Relaxed structures: AlOCl on GeS

In the stack, the two sheets are strained by up to about 3% to share a cell.

The stack (Al20Cl20Ge14O20S14), relaxed in r2SCAN+rVV10:
88
Lattice="9.7095 0 0 -0.6053 11.6911 0 0 0 25.0113" pbc="T T F"
Ge 3.044 0.696 7.003
Ge 8.508 2.366 7.007
Ge 4.258 4.04 7.001
Ge 0.004 5.707 7.005
Ge 5.465 7.377 7.003
Ge 1.214 9.052 7.003
Ge 6.681 10.717 7.002
S 9.402 0.138 7.306
S 5.155 1.807 7.295
S 0.908 3.479 7.293
S 6.369 5.151 7.302
S 2.117 6.823 7.295
S 7.581 8.487 7.299
S 3.334 10.158 7.287
S 2.419 0.981 9.316
S 7.883 2.643 9.322
S 3.643 4.308 9.307
S 9.101 5.982 9.317
S 4.852 7.657 9.315
S 0.608 9.323 9.318
S 6.07 10.99 9.31
Ge 5.761 1.522 9.601
Ge 1.517 3.216 9.601
Ge 6.977 4.873 9.613
Ge 2.746 6.539 9.603
Ge 8.202 8.21 9.609
Ge 3.946 9.893 9.593
Ge -0.297 11.553 9.615
Cl 2.74 0.167 13.016
Cl 7.59 0.173 13.016
Cl 0.67 2.498 13.026
Cl 5.528 2.516 13.027
Cl 3.463 4.848 13.017
Cl 8.326 4.844 13.018
Cl 1.398 7.188 13.022
Cl 6.26 7.182 13.017
Cl 4.201 9.519 13.03
Cl 9.052 9.528 13.021
Al 1.707 1.337 14.699
Al 6.561 1.339 14.699
Al 4.497 3.679 14.7
Al 9.352 3.677 14.699
Al 2.433 6.016 14.697
Al 7.288 6.016 14.696
Al 0.372 8.353 14.699
Al 5.229 8.35 14.701
Al 3.162 10.693 14.701
Al 8.017 10.693 14.698
O 0.31 0.169 15.129
O 5.164 0.17 15.128
O 3.103 2.508 15.128
O 7.957 2.508 15.129
O 1.038 4.846 15.128
O 5.893 4.848 15.128
O 3.83 7.184 15.128
O 8.684 7.184 15.128
O 1.767 9.523 15.129
O 6.622 9.523 15.129
O 2.738 0.17 15.903
O 7.592 0.17 15.902
O 0.676 2.509 15.904
O 5.53 2.509 15.904
O 3.466 4.846 15.901
O 8.321 4.847 15.901
O 1.403 7.185 15.903
O 6.257 7.185 15.902
O 4.195 9.522 15.904
O 9.05 9.522 15.902
Al 4.135 1.34 16.334
Al 8.989 1.34 16.334
Al 2.07 3.678 16.334
Al 6.925 3.678 16.334
Al 0.006 6.016 16.333
Al 4.861 6.016 16.334
Al 2.799 8.354 16.333
Al 7.654 8.354 16.333
Al 0.736 10.691 16.333
Al 5.59 10.691 16.333
Cl 0.31 0.168 18.009
Cl 5.165 0.168 18.009
Cl 3.102 2.508 18.01
Cl 7.956 2.508 18.01
Cl 1.039 4.847 18.009
Cl 5.894 4.847 18.01
Cl 3.83 7.184 18.009
Cl 8.685 7.185 18.009
Cl 1.767 9.522 18.009
Cl 6.622 9.522 18.009
